Relaxed surfaces of CuPt2 (P-3m1)

Miller indices refer to the conventional cell with roughly a = 2.7 Å, c = 6.6 Å. A slab's termination, or an adsorbate's site, needn't be the most stable one. Unless it was free, the lattice is the bulk crystal's, which may come from another functional.

A (0001) slab (2 Cu and 4 Pt atoms), relaxed in r2SCAN:
6
Lattice="2.7259 0 0 -1.363 2.3607 0 0 0 25.0414" pbc="T T F"
Pt 1.363 0.787 7.127
Cu 0 0 9.22
Pt 0 1.574 11.322
Pt 1.363 0.787 13.719
Cu 0 0 15.821
Pt 0 1.574 17.915
